Relaxed structures from a DFT study of these cases:
- the reaction [C2H3O2]* + MoCl5 → Cl* + [C2H3O2]MoCl4 at a full inhibitor layer of acetic acid (bound by AcOH + NH2* → C2H3O2* + NH3; 4.3 per nm²), less one molecule per cell, on amorphous Si3N4 with 4.3 NH2 and 4.3 NH per nm²
- the reaction N-H* + MoCl5 → N-MoCl4* + HCl at a full inhibitor layer of acetic acid (bound by AcOH + NH2* → C2H3O2* + NH3; 4.3 per nm²), less one molecule per cell, on amorphous Si3N4 with 4.3 NH2 and 4.3 NH per nm²
- MoCl5 adsorbed on a full inhibitor layer of acetic acid (bound by AcOH + NH2* → C2H3O2* + NH3; 4.3 per nm²) on amorphous Si3N4 with 4.3 NH2 and 4.3 NH per nm²
- MoCl5 adsorbed on a full inhibitor layer of acetic acid (bound by AcOH + NH2* → C2H3O2* + NH3; 4.3 per nm²), less one molecule per cell, on amorphous Si3N4 with 4.3 NH2 and 4.3 NH per nm²
- the reaction [C2H3O2]* + MoCl5 → Cl* + [C2H3O2]MoCl4 at a full inhibitor layer of acetic acid (bound by AcOH + NH2* → C2H3O2* + NH3; 4.3 per nm²) on amorphous Si3N4 with 4.3 NH2 and 4.3 NH per nm²
- the reaction N-H* + MoCl5 → N-MoCl4* + HCl at a full inhibitor layer of acetic acid (bound by AcOH + NH2* → C2H3O2* + NH3; 4.3 per nm²) on amorphous Si3N4 with 4.3 NH2 and 4.3 NH per nm²

They can include metastable forms and reference structures, such as a clean host or a free molecule. Learned potentials proposed many of the starting structures, and made any amorphous part.

A slab (C10H33N41O10Si31), relaxed in r2SCAN+rVV10 with the first 39 atoms held:
125
Lattice="10.7284 0 0 0.5929 10.8538 0 0 0 25" pbc="T T F"
H 2.188 4.547 6
H 5.754 2.33 6.18
H 10.494 4.261 6.169
H 3.997 7.335 6.398
H 6.981 8.052 6.418
H 3.483 2.948 6.589
H 6.258 10.457 6.727
H 5.228 4.859 6.786
Si 1.007 4.577 6.898
H 1.956 8.568 7.009
H 10.335 1.802 7.179
N 3.734 6.919 7.282
Si 5.192 1.868 7.478
N 3.711 2.662 7.536
N 8.811 6.255 7.483
H 2.967 10.382 7.474
N 5.474 0.144 7.553
H 8.732 0.884 7.606
H 11.187 8.916 7.608
N 0.959 6.191 7.706
Si 7.428 7.49 7.714
N 8.138 0.096 7.828
Si 4.791 5.75 7.882
Si 2.231 7.385 7.867
N 10.335 8.554 8.019
N 1.193 3.546 8.275
Si 10.277 6.88 8.401
N 3.258 10.443 8.433
Si 10.619 2.415 8.501
N 6.178 6.616 8.522
Si 6.697 0.455 8.707
N 6.376 2.136 8.839
Si 2.889 3.427 8.774
Si 9.291 9.658 8.783
Si 8.696 4.95 8.914
N 7.897 8.588 8.904
N 9.094 3.269 8.985
N 3.942 4.813 9.137
N 2.371 7.853 9.543
Si 2.267 0.799 9.614
N 0.545 1.141 9.555
Si 3.48 9.262 9.635
Si 7.488 3.037 9.837
N 9.798 5.957 9.793
N 7.27 4.744 9.882
N 3.083 2.269 9.999
N 4.977 8.638 10.012
Si 6.634 8.922 10.032
Si 6.417 6.2 10.215
N 7.106 10.532 10.336
N 9.647 10.528 10.303
Si 3.927 5.09 10.83
N 3.411 10.562 10.811
Si 10.523 0.271 10.885
Si 1.964 7.068 11.102
N 7.033 7.592 11.087
N 5.003 6.293 11.233
N 2.291 5.336 11.261
N 7.763 2.489 11.472
Si 10.016 5.765 11.465
Si 8.431 10.327 11.499
Si 3.666 2.459 11.62
N 4.654 3.804 11.65
Si 4.704 7.945 11.628
N 0.958 9.697 11.619
N 11.108 7.062 11.742
N 10.497 4.127 11.879
N 3.033 7.999 12.137
N 4.745 1.263 12.189
N 10.477 1.38 12.241
Si 9.412 2.767 12.275
Si 1.446 4.245 12.34
N 8.964 8.858 12.345
Si 4.372 10.715 12.261
Si 10.64 8.575 12.425
Si 6.45 1.731 12.526
N 8.696 6.02 12.521
Si 7.933 7.51 12.508
N 2.215 2.704 12.565
H 4.898 4.121 12.587
N 5.251 9.286 12.602
Si 2.137 9.364 12.841
N 7.386 0.366 12.871
Si 1.261 1.395 13.182
N 2.926 10.847 13.314
H 8.807 5.543 13.421
H 5.751 9.221 13.475
H 7.906 10.719 13.744
O 6.211 2.717 13.867
O 8.935 2.868 13.859
O 1.386 4.961 13.858
O 7.056 7.718 13.92
N 0.868 8.785 13.876
O 3.581 5.301 14.18
C 2.437 5.353 14.58
H 0.973 8.049 14.56
O 0.719 1.703 14.713
O 6.867 5.666 14.83
C 6.55 6.823 14.812
C 5.743 2.144 15.003
C 9.176 3.574 14.969
O 9.549 4.722 14.969
O 5.676 0.94 15.136
H 4.651 7.662 15.15
H 4.347 3.541 15.696
C 5.562 7.475 15.727
C 1.452 1.678 15.86
C 2.045 5.846 15.941
H 8.601 1.78 16.029
C 5.31 3.14 16.019
H 5.997 3.984 16.048
H 0.977 6.046 16
H 5.935 8.436 16.084
H 2.001 10.427 16.051
O 2.17 2.589 16.175
C 8.899 2.807 16.227
H 2.637 6.721 16.207
H 5.323 6.81 16.553
C 1.195 0.448 16.668
H 2.281 5.05 16.651
H 9.796 2.831 16.848
H 8.116 3.328 16.78
H 0.132 0.399 16.914
H 5.185 2.655 16.983
H 1.797 0.449 17.572

A slab (C10Cl5H33MoN41O10Si31, net moment 1 μB), relaxed in r2SCAN+rVV10 with the first 39 atoms held:
131
Lattice="10.7284 0 0 0.5929 10.8538 0 0 0 27.5" pbc="T T F"
H 2.188 4.547 6
H 5.754 2.33 6.18
H 10.494 4.261 6.169
H 3.997 7.335 6.398
H 6.981 8.052 6.417
H 3.483 2.948 6.589
H 6.258 10.457 6.727
H 5.228 4.859 6.786
Si 1.007 4.577 6.898
H 1.956 8.568 7.009
H 10.335 1.802 7.178
N 3.734 6.919 7.282
Si 5.192 1.868 7.478
N 3.711 2.662 7.536
N 8.811 6.255 7.483
H 2.967 10.382 7.474
N 5.474 0.144 7.553
H 8.732 0.884 7.605
H 11.187 8.916 7.608
N 0.959 6.191 7.706
Si 7.428 7.49 7.714
N 8.138 0.096 7.828
Si 4.791 5.75 7.882
Si 2.231 7.385 7.867
N 10.335 8.554 8.019
N 1.193 3.546 8.275
Si 10.277 6.88 8.401
N 3.258 10.443 8.433
Si 10.619 2.415 8.501
N 6.178 6.616 8.522
Si 6.697 0.455 8.707
N 6.376 2.136 8.839
Si 2.889 3.427 8.774
Si 9.291 9.658 8.783
Si 8.696 4.95 8.914
N 7.897 8.588 8.904
N 9.094 3.269 8.985
N 3.942 4.813 9.137
N 2.371 7.853 9.543
Si 2.275 0.802 9.611
N 0.555 1.146 9.562
Si 3.476 9.257 9.634
Si 7.495 3.034 9.83
N 9.802 5.954 9.787
N 7.265 4.74 9.875
N 3.093 2.269 9.998
N 4.98 8.644 10.025
Si 6.643 8.919 10.041
Si 6.415 6.196 10.222
N 7.104 10.535 10.338
N 9.648 10.554 10.301
Si 3.911 5.093 10.828
N 3.451 10.567 10.797
Si 10.54 0.259 10.891
Si 1.95 7.075 11.112
N 7.023 7.588 11.093
N 4.992 6.292 11.224
N 2.277 5.338 11.271
N 7.781 2.475 11.46
Si 10.004 5.762 11.458
Si 8.431 10.348 11.499
Si 3.666 2.462 11.623
N 4.651 3.808 11.635
Si 4.694 7.937 11.642
N 0.979 9.674 11.591
N 11.093 7.06 11.751
N 10.477 4.112 11.856
N 3.028 7.995 12.139
N 4.751 1.273 12.212
N 10.503 1.361 12.264
Si 9.425 2.745 12.274
Si 1.419 4.242 12.335
N 8.954 8.876 12.304
Si 4.394 10.703 12.256
Si 10.627 8.587 12.426
Si 6.455 1.749 12.51
N 8.668 6.008 12.48
Si 7.94 7.52 12.504
N 2.213 2.714 12.56
H 4.915 4.127 12.563
N 5.283 9.271 12.612
N 7.383 0.387 12.886
Si 2.134 9.354 12.862
Si 1.299 1.386 13.203
N 2.946 10.836 13.276
H 8.76 5.532 13.387
H 5.477 9.113 13.595
H 7.891 10.714 13.743
O 6.281 2.865 13.759
O 9.018 2.792 13.885
O 1.25 4.904 13.875
N 0.831 8.844 13.856
O 7.081 7.59 13.958
O 3.437 5.21 14.217
C 2.304 5.184 14.653
H 0.84 8.26 14.676
C 5.852 2.515 14.99
C 8.867 3.53 14.977
O 8.795 4.74 14.975
C 7.819 7.633 15.099
O 9.025 7.701 15.076
Cl 0.905 1.765 15.182
O 5.693 1.356 15.313
H 4.672 4.168 15.541
Cl 3.616 8.418 15.564
H 6.389 4.452 15.693
C 5.612 3.706 15.854
H 8.649 1.663 16.042
C 1.919 5.398 16.079
H 1.013 6.002 16.145
C 8.776 2.724 16.241
H 6.167 6.902 16.244
C 6.982 7.619 16.334
H 1.692 4.417 16.507
H 6.518 8.601 16.455
H 2.737 5.85 16.632
H 9.701 2.87 16.799
H 7.967 3.113 16.856
H 5.541 3.421 16.899
O 3.496 0.062 17.088
H 7.607 7.404 17.197
Cl 0.887 9.19 17.212
O 3.299 2.249 17.571
Mo 3.085 9.467 17.588
C 3.922 1.25 17.714
H 5.955 0.722 17.769
C 5.184 1.035 18.474
Cl 4.1 7.791 18.708
H 5.471 1.956 18.975
H 5.038 0.24 19.206
Cl 2.617 10.544 19.599

A slab (C8ClH30N41O8Si31), relaxed in r2SCAN+rVV10 with the first 39 atoms held:
119
Lattice="10.7284 0 0 0.5929 10.8538 0 0 0 27.5" pbc="T T F"
H 2.188 4.547 6
H 5.754 2.33 6.18
H 10.494 4.261 6.169
H 3.997 7.335 6.398
H 6.981 8.052 6.417
H 3.483 2.948 6.589
H 6.258 10.457 6.727
H 5.228 4.859 6.786
Si 1.007 4.577 6.898
H 1.956 8.568 7.009
H 10.335 1.802 7.178
N 3.734 6.919 7.282
Si 5.192 1.868 7.478
N 3.711 2.662 7.536
N 8.811 6.255 7.483
H 2.967 10.382 7.474
N 5.474 0.144 7.553
H 8.732 0.884 7.605
H 11.187 8.916 7.608
N 0.959 6.191 7.706
Si 7.428 7.49 7.714
N 8.138 0.096 7.828
Si 4.791 5.75 7.882
Si 2.231 7.385 7.867
N 10.335 8.554 8.019
N 1.193 3.546 8.275
Si 10.277 6.88 8.401
N 3.258 10.443 8.433
Si 10.619 2.415 8.501
N 6.178 6.616 8.522
Si 6.697 0.455 8.707
N 6.376 2.136 8.839
Si 2.889 3.427 8.774
Si 9.291 9.658 8.783
Si 8.696 4.95 8.914
N 7.897 8.588 8.904
N 9.094 3.269 8.985
N 3.942 4.813 9.137
N 2.371 7.853 9.543
Si 2.269 0.799 9.612
N 0.549 1.148 9.566
Si 3.478 9.262 9.636
Si 7.491 3.037 9.832
N 9.806 5.952 9.789
N 7.268 4.742 9.879
N 3.086 2.269 9.998
N 4.975 8.644 10.024
Si 6.633 8.92 10.032
Si 6.414 6.199 10.216
N 7.108 10.532 10.335
N 9.652 10.548 10.3
Si 3.92 5.091 10.829
N 3.421 10.566 10.805
Si 10.538 0.263 10.896
Si 1.956 7.073 11.109
N 7.022 7.592 11.085
N 4.998 6.29 11.23
N 2.285 5.335 11.272
N 7.769 2.486 11.473
Si 10.012 5.758 11.461
Si 8.436 10.327 11.49
Si 3.67 2.457 11.614
N 4.654 3.804 11.644
Si 4.698 7.939 11.635
N 0.968 9.675 11.599
N 11.102 7.055 11.758
N 10.485 4.11 11.87
N 3.03 7.997 12.143
N 4.751 1.259 12.179
Si 4.383 10.703 12.249
N 10.501 1.364 12.275
Si 9.419 2.747 12.282
Si 1.432 4.24 12.336
N 8.962 8.86 12.312
Si 10.634 8.577 12.436
Si 6.455 1.717 12.504
N 8.676 6.008 12.48
Si 7.938 7.512 12.491
N 2.224 2.712 12.569
H 4.905 4.122 12.578
N 5.273 9.276 12.607
Si 2.136 9.365 12.846
N 7.4 0.368 12.869
Si 1.301 1.39 13.213
N 2.947 10.835 13.302
H 8.686 5.499 13.372
H 5.543 9.141 13.573
H 7.897 10.7 13.728
O 6.207 2.713 13.849
O 8.995 2.815 13.884
O 1.293 4.941 13.865
O 7.038 7.579 13.915
N 0.851 8.839 13.867
O 3.476 5.337 14.214
C 2.328 5.358 14.603
H 0.865 8.245 14.68
C 8.631 3.518 14.949
O 8.449 4.716 14.947
C 5.646 2.157 14.95
O 5.597 0.959 15.12
C 7.691 7.639 15.102
Cl 0.886 1.826 15.186
O 8.894 7.701 15.177
H 4.021 3.276 15.636
H 5.548 4.138 15.778
H 8.236 1.649 15.942
C 5.077 3.165 15.893
H 0.929 6.3 15.932
C 1.897 5.801 15.967
H 6.015 6.845 16.14
C 8.497 2.677 16.182
C 6.741 7.649 16.256
H 6.189 8.593 16.252
H 2.658 6.431 16.422
H 1.766 4.904 16.58
H 9.467 2.663 16.682
H 5.145 2.792 16.913
H 7.774 3.128 16.857
H 7.287 7.552 17.189

A molecule (C2Cl4H3MoO2, net moment 1 μB), relaxed in r2SCAN+rVV10:
12
C2Cl4H3MoO2
C -0.521 1.55 1.287
C -1.163 0.633 0.309
O -0.451 -0.591 0.232
O -2.144 0.783 -0.334
H 0.483 1.795 0.935
H -0.419 1.044 2.247
H -1.116 2.453 1.387
Mo 0.745 -1.361 -0.926
Cl 0.224 -2.264 -2.906
Cl 2.93 -1.375 -0.422
Cl 0.452 -3.389 0.13
Cl 0.981 0.724 -1.938

A molecule (C2Cl4H3MoO2, net moment 1 μB), relaxed in r2SCAN+rVV10:
12
C2Cl4H3MoO2
C 0.758 1.468 1.492
C 0.256 0.471 0.522
O 0.999 -0.042 -0.376
O -0.953 0.08 0.501
H 1.789 1.243 1.758
H 0.12 1.494 2.371
H 0.738 2.449 1.012
Mo -0.599 -1.164 -1.173
Cl 0.741 -2.034 -2.741
Cl -2.744 -1.795 -1.178
Cl -1.07 0.669 -2.507
Cl -0.036 -2.84 0.318

A slab (C8Cl5H32MoN42O8Si31, net moment 1 μB), relaxed in r2SCAN+rVV10 with the first 39 atoms held:
127
Lattice="10.7284 0 0 0.5929 10.8538 0 0 0 27.5" pbc="T T F"
H 2.188 4.547 6
H 5.754 2.33 6.18
H 10.494 4.261 6.169
H 3.997 7.335 6.398
H 6.981 8.052 6.417
H 3.483 2.948 6.589
H 6.258 10.457 6.727
H 5.228 4.859 6.786
Si 1.007 4.577 6.898
H 1.956 8.568 7.009
H 10.335 1.802 7.178
N 3.734 6.919 7.282
Si 5.192 1.868 7.478
N 3.711 2.662 7.536
N 8.811 6.255 7.483
H 2.967 10.382 7.474
N 5.474 0.144 7.553
H 8.732 0.884 7.605
H 11.187 8.916 7.608
N 0.959 6.191 7.706
Si 7.428 7.49 7.714
N 8.138 0.096 7.828
Si 4.791 5.75 7.882
Si 2.231 7.385 7.867
N 10.335 8.554 8.019
N 1.193 3.546 8.275
Si 10.277 6.88 8.401
N 3.258 10.443 8.433
Si 10.619 2.415 8.501
N 6.178 6.616 8.522
Si 6.697 0.455 8.707
N 6.376 2.136 8.839
Si 2.889 3.427 8.774
Si 9.291 9.658 8.783
Si 8.696 4.95 8.914
N 7.897 8.588 8.904
N 9.094 3.269 8.985
N 3.942 4.813 9.137
N 2.371 7.853 9.543
Si 2.264 0.797 9.613
N 0.543 1.138 9.562
Si 3.48 9.261 9.638
Si 7.497 3.034 9.821
N 9.806 5.955 9.781
N 7.266 4.74 9.875
N 3.091 2.26 9.99
N 4.98 8.645 10.037
Si 6.64 8.919 10.043
Si 6.419 6.198 10.219
N 7.106 10.534 10.35
N 9.646 10.52 10.314
Si 3.916 5.098 10.825
N 3.424 10.565 10.81
Si 10.53 0.254 10.897
Si 1.947 7.079 11.112
N 7.036 7.59 11.094
N 5.002 6.29 11.233
N 2.284 5.345 11.27
N 7.773 2.454 11.436
Si 10.02 5.746 11.445
Si 8.433 10.332 11.517
Si 3.654 2.453 11.615
N 4.64 3.799 11.625
Si 4.693 7.937 11.646
N 0.959 9.67 11.62
N 10.505 4.109 11.825
N 11.089 7.056 11.761
N 3.025 7.998 12.148
N 4.742 1.264 12.214
N 10.486 1.351 12.263
Si 9.425 2.759 12.303
Si 1.432 4.232 12.318
Si 4.376 10.695 12.267
Si 6.449 1.733 12.442
N 8.658 5.972 12.444
N 8.946 8.861 12.369
N 2.203 2.696 12.541
Si 7.935 7.492 12.513
Si 10.626 8.572 12.458
H 4.882 4.122 12.558
N 5.278 9.267 12.629
N 7.392 0.406 12.897
Si 2.129 9.359 12.864
Si 1.279 1.384 13.195
H 8.626 5.36 13.252
N 2.939 10.834 13.312
H 5.492 9.13 13.612
O 6.226 2.908 13.674
H 7.884 10.727 13.752
N 9.022 3.173 13.927
O 1.302 4.896 13.873
N 0.852 8.817 13.888
O 7.063 7.488 13.969
O 3.49 5.335 14.12
H 9.803 3.617 14.399
H 8.72 2.401 14.512
C 2.363 5.346 14.563
H 0.879 8.198 14.683
O 0.763 1.683 14.752
C 6.071 2.72 14.946
C 7.78 7.236 15.094
O 8.988 7.154 15.075
H 5.808 4.803 15.163
O 6.23 1.574 15.412
O 2.673 2.488 15.626
C 5.695 3.897 15.747
C 1.584 1.989 15.784
C 1.997 5.839 15.929
H 4.641 3.777 16.014
H 0.955 6.151 15.981
H 5.892 6.984 16.109
Cl 8.705 10.278 16.06
H 2.668 6.643 16.224
Cl 5.341 10.027 16.181
C 6.954 7.062 16.326
H 2.141 5.008 16.626
H 6.273 3.916 16.67
H 7.313 6.183 16.861
H 7.124 7.923 16.972
C 0.971 1.632 17.096
H 10.653 1.935 17.128
H 0.983 0.543 17.186
Mo 6.395 0.476 17.213
H 1.539 2.067 17.914
Cl 7.889 2.134 17.905
Cl 4.705 1.755 18.094
Cl 7.253 9.997 19.004

A slab (C8Cl5H32MoN42O8Si31, net moment 1 μB), relaxed in r2SCAN+rVV10 with the first 39 atoms held:
127
Lattice="10.7284 0 0 0.5929 10.8538 0 0 0 27.5" pbc="T T F"
H 2.188 4.547 6
H 5.754 2.33 6.18
H 10.494 4.261 6.169
H 3.997 7.335 6.398
H 6.981 8.052 6.417
H 3.483 2.948 6.589
H 6.258 10.457 6.727
H 5.228 4.859 6.786
Si 1.007 4.577 6.898
H 1.956 8.568 7.009
H 10.335 1.802 7.178
N 3.734 6.919 7.282
Si 5.192 1.868 7.478
N 3.711 2.662 7.536
N 8.811 6.255 7.483
H 2.967 10.382 7.474
N 5.474 0.144 7.553
H 8.732 0.884 7.605
H 11.187 8.916 7.608
N 0.959 6.191 7.706
Si 7.428 7.49 7.714
N 8.138 0.096 7.828
Si 4.791 5.75 7.882
Si 2.231 7.385 7.867
N 10.335 8.554 8.019
N 1.193 3.546 8.275
Si 10.277 6.88 8.401
N 3.258 10.443 8.433
Si 10.619 2.415 8.501
N 6.178 6.616 8.522
Si 6.697 0.455 8.707
N 6.376 2.136 8.839
Si 2.889 3.427 8.774
Si 9.291 9.658 8.783
Si 8.696 4.95 8.914
N 7.897 8.588 8.904
N 9.094 3.269 8.985
N 3.942 4.813 9.137
N 2.371 7.853 9.543
Si 2.256 0.797 9.611
N 0.535 1.137 9.561
Si 3.479 9.262 9.636
Si 7.493 3.032 9.836
N 9.801 5.959 9.79
N 7.272 4.741 9.888
N 3.081 2.262 9.989
N 4.978 8.646 10.033
Si 6.639 8.915 10.036
Si 6.418 6.196 10.21
N 7.106 10.527 10.345
N 9.644 10.505 10.32
Si 3.93 5.095 10.83
N 3.403 10.562 10.807
Si 10.521 0.264 10.903
Si 1.957 7.077 11.109
N 7.06 7.577 11.07
N 5.008 6.297 11.234
N 2.298 5.348 11.274
N 7.762 2.463 11.458
Si 10.038 5.751 11.457
Si 8.425 10.321 11.517
Si 3.665 2.455 11.606
N 4.659 3.798 11.63
Si 4.686 7.944 11.639
N 0.952 9.681 11.625
N 11.1 7.066 11.749
N 10.53 4.116 11.824
N 4.743 1.257 12.168
N 3.025 8 12.152
N 10.48 1.369 12.264
Si 9.416 2.777 12.3
Si 1.452 4.234 12.324
Si 4.365 10.713 12.251
N 8.941 8.847 12.4
Si 6.439 1.723 12.49
N 2.217 2.696 12.545
N 8.736 6.011 12.539
Si 7.939 7.477 12.491
Si 10.631 8.572 12.455
H 4.892 4.103 12.572
N 5.27 9.288 12.601
N 7.395 0.381 12.889
Si 2.128 9.368 12.859
Si 1.278 1.394 13.196
H 8.569 5.272 13.224
N 2.936 10.839 13.314
H 5.481 9.175 13.582
H 7.857 10.713 13.743
O 6.238 2.734 13.82
O 6.86 7.47 13.804
N 8.997 3.315 13.872
O 1.377 4.885 13.895
N 0.857 8.812 13.884
O 3.592 5.207 14.086
H 8.355 2.785 14.44
H 9.793 3.597 14.431
C 2.482 5.216 14.582
O 0.722 1.703 14.736
H 0.895 8.212 14.693
C 5.796 2.202 14.997
O 5.623 1.013 15.135
H 4.817 7 15.112
C 6.899 7.331 15.104
O 2.651 2.316 15.72
H 4.979 4.037 15.659
O 7.97 7.12 15.682
C 5.565 7.484 15.743
C 1.514 1.926 15.813
H 5.338 8.554 15.801
C 5.628 3.248 16.043
C 2.203 5.584 16.001
H 1.339 6.244 16.074
H 6.601 3.701 16.257
H 1.957 4.671 16.548
H 3.078 6.038 16.456
H 5.555 7.078 16.75
Cl 9.567 5.029 16.814
H 5.21 2.814 16.945
H 0.482 0.595 17.101
C 0.79 1.643 17.09
H 10.605 2.239 17.137
Cl 10.548 8.183 17.055
Mo 8.71 6.937 17.77
H 1.426 1.86 17.942
Cl 7.54 8.872 18.028
Cl 6.835 5.721 18.443
Cl 9.629 6.693 19.803

A slab (C8Cl5H32MoN42O8Si31, net moment 1 μB), relaxed in r2SCAN+rVV10 with the first 39 atoms held:
127
Lattice="10.7284 0 0 0.5929 10.8538 0 0 0 27.5" pbc="T T F"
H 2.188 4.547 6
H 5.754 2.33 6.18
H 10.494 4.261 6.169
H 3.997 7.335 6.398
H 6.981 8.052 6.417
H 3.483 2.948 6.589
H 6.258 10.457 6.727
H 5.228 4.859 6.786
Si 1.007 4.577 6.898
H 1.956 8.568 7.009
H 10.335 1.802 7.178
N 3.734 6.919 7.282
Si 5.192 1.868 7.478
N 3.711 2.662 7.536
N 8.811 6.255 7.483
H 2.967 10.382 7.474
N 5.474 0.144 7.553
H 8.732 0.884 7.605
H 11.187 8.916 7.608
N 0.959 6.191 7.706
Si 7.428 7.49 7.714
N 8.138 0.096 7.828
Si 4.791 5.75 7.882
Si 2.231 7.385 7.867
N 10.335 8.554 8.019
N 1.193 3.546 8.275
Si 10.277 6.88 8.401
N 3.258 10.443 8.433
Si 10.619 2.415 8.501
N 6.178 6.616 8.522
Si 6.697 0.455 8.707
N 6.376 2.136 8.839
Si 2.889 3.427 8.774
Si 9.291 9.658 8.783
Si 8.696 4.95 8.914
N 7.897 8.588 8.904
N 9.094 3.269 8.985
N 3.942 4.813 9.137
N 2.371 7.853 9.543
Si 2.261 0.796 9.613
N 0.539 1.138 9.565
Si 3.481 9.262 9.637
Si 7.497 3.033 9.826
N 9.803 5.957 9.785
N 7.269 4.74 9.881
N 3.091 2.259 9.987
N 4.979 8.644 10.032
Si 6.639 8.918 10.04
Si 6.419 6.198 10.215
N 9.644 10.51 10.321
N 7.105 10.533 10.351
Si 3.922 5.097 10.825
N 3.415 10.564 10.81
Si 10.526 0.256 10.903
Si 1.952 7.078 11.109
N 7.044 7.586 11.082
N 5.005 6.291 11.234
N 2.289 5.344 11.269
N 7.772 2.452 11.44
Si 10.02 5.75 11.451
Si 8.428 10.326 11.525
Si 3.659 2.454 11.609
N 4.649 3.797 11.623
Si 4.695 7.939 11.643
N 0.952 9.671 11.625
N 10.506 4.113 11.833
N 11.094 7.056 11.755
N 3.026 7.996 12.149
N 4.74 1.262 12.206
N 10.487 1.352 12.272
Si 9.422 2.76 12.312
Si 1.436 4.231 12.311
Si 4.368 10.7 12.263
N 8.938 8.852 12.392
Si 6.447 1.726 12.45
N 2.206 2.699 12.53
N 8.688 5.995 12.486
Si 7.915 7.485 12.518
Si 10.623 8.567 12.452
H 4.897 4.115 12.556
N 5.272 9.277 12.615
N 7.392 0.399 12.902
Si 2.126 9.357 12.861
Si 1.285 1.391 13.197
H 8.643 5.399 13.306
N 2.931 10.833 13.312
H 5.539 9.138 13.582
O 6.237 2.87 13.703
H 7.898 10.729 13.766
N 9.018 3.173 13.93
O 1.33 4.893 13.878
O 6.932 7.488 13.88
N 0.852 8.799 13.888
O 3.523 5.307 14.114
H 9.773 3.655 14.405
H 8.72 2.409 14.525
C 2.398 5.31 14.569
H 0.914 8.158 14.664
O 0.801 1.753 14.755
C 6.028 2.616 14.963
C 7.193 6.889 15.072
O 6.002 1.435 15.349
O 8.244 6.347 15.317
H 5.134 4.454 15.359
O 2.808 2.424 15.534
H 5.117 6.69 15.497
C 1.652 2.139 15.736
C 5.883 3.805 15.815
H 6.843 4.331 15.798
C 2.065 5.759 15.959
C 6.035 6.993 16.005
Cl 8.118 9.788 16.005
H 1 5.94 16.089
H 2.645 6.647 16.209
Cl 4.819 10.268 16.201
H 5.925 8.037 16.296
H 2.376 4.964 16.643
H 5.606 3.543 16.83
H 6.211 6.394 16.894
H 10.882 2.914 17.03
C 0.968 2.185 17.064
Mo 6.069 0.328 17.207
H 0.508 1.218 17.271
Cl 7.839 1.733 17.639
H 1.677 2.446 17.844
Cl 4.668 1.749 18.391
Cl 6.86 9.831 19.001

A slab (C8H32N42O8Si31), relaxed in r2SCAN+rVV10 with the first 39 atoms held:
121
Lattice="10.7284 0 0 0.5929 10.8538 0 0 0 25" pbc="T T F"
H 2.188 4.547 6
H 5.754 2.33 6.18
H 10.494 4.261 6.169
H 3.997 7.335 6.398
H 6.981 8.052 6.418
H 3.483 2.948 6.589
H 6.258 10.457 6.727
H 5.228 4.859 6.786
Si 1.007 4.577 6.898
H 1.956 8.568 7.009
H 10.335 1.802 7.179
N 3.734 6.919 7.282
Si 5.192 1.868 7.478
N 3.711 2.662 7.536
N 8.811 6.255 7.483
H 2.967 10.382 7.474
N 5.474 0.144 7.553
H 8.732 0.884 7.606
H 11.187 8.916 7.608
N 0.959 6.191 7.706
Si 7.428 7.49 7.714
N 8.138 0.096 7.828
Si 4.791 5.75 7.882
Si 2.231 7.385 7.867
N 10.335 8.554 8.019
N 1.193 3.546 8.275
Si 10.277 6.88 8.401
N 3.258 10.443 8.433
Si 10.619 2.415 8.501
N 6.178 6.616 8.522
Si 6.697 0.455 8.707
N 6.376 2.136 8.839
Si 2.889 3.427 8.774
Si 9.291 9.658 8.783
Si 8.696 4.95 8.914
N 7.897 8.588 8.904
N 9.094 3.269 8.985
N 3.942 4.813 9.137
N 2.371 7.853 9.543
Si 2.26 0.797 9.614
N 0.54 1.14 9.564
Si 3.478 9.263 9.639
Si 7.492 3.033 9.833
N 9.803 5.958 9.785
N 7.27 4.741 9.884
N 3.085 2.263 9.992
N 4.976 8.647 10.031
Si 6.636 8.92 10.035
Si 6.419 6.199 10.214
N 7.107 10.531 10.343
N 9.647 10.517 10.313
Si 3.931 5.09 10.829
N 3.406 10.564 10.813
Si 10.523 0.264 10.9
Si 1.961 7.075 11.108
N 7.035 7.59 11.084
N 5.006 6.291 11.233
N 2.301 5.344 11.276
Si 10.031 5.751 11.449
N 7.763 2.462 11.456
Si 8.431 10.322 11.51
Si 3.666 2.451 11.611
N 4.655 3.796 11.639
Si 4.7 7.94 11.639
N 0.954 9.683 11.627
N 10.526 4.113 11.815
N 11.104 7.058 11.75
N 3.03 7.997 12.148
N 4.742 1.254 12.184
N 10.478 1.366 12.267
Si 9.415 2.778 12.296
Si 1.447 4.23 12.313
Si 4.366 10.705 12.262
Si 10.632 8.568 12.446
N 8.951 8.848 12.368
Si 6.443 1.72 12.482
N 2.214 2.695 12.547
N 8.705 6 12.491
Si 7.933 7.487 12.501
H 4.886 4.108 12.58
N 5.266 9.28 12.615
N 7.399 0.381 12.887
Si 2.129 9.36 12.857
Si 1.278 1.39 13.189
H 8.587 5.304 13.226
N 2.928 10.837 13.321
H 5.526 9.145 13.582
H 7.84 10.7 13.73
O 6.247 2.753 13.805
N 9.005 3.311 13.878
O 1.346 4.893 13.879
O 6.952 7.514 13.873
N 0.856 8.797 13.886
O 3.553 5.238 14.17
H 8.396 2.742 14.444
H 9.818 3.58 14.418
C 2.416 5.286 14.586
H 0.921 8.122 14.633
O 0.717 1.737 14.731
C 5.855 2.255 15.001
C 7.429 7.337 15.124
O 5.72 1.069 15.199
O 8.603 7.191 15.365
H 5.766 4.311 15.619
O 2.642 2.384 15.702
C 1.475 2.09 15.784
H 5.484 6.771 15.796
C 5.671 3.315 16.041
C 2.05 5.774 15.957
H 1.02 6.124 16.002
C 6.326 7.376 16.138
H 5.973 8.407 16.229
H 2.744 6.551 16.269
H 4.684 3.184 16.48
H 2.159 4.931 16.646
H 6.415 3.162 16.824
H 10.538 2.732 16.957
C 0.681 2.081 17.056
H 6.69 7.036 17.103
H 0.303 1.073 17.235
H 1.3 2.402 17.888
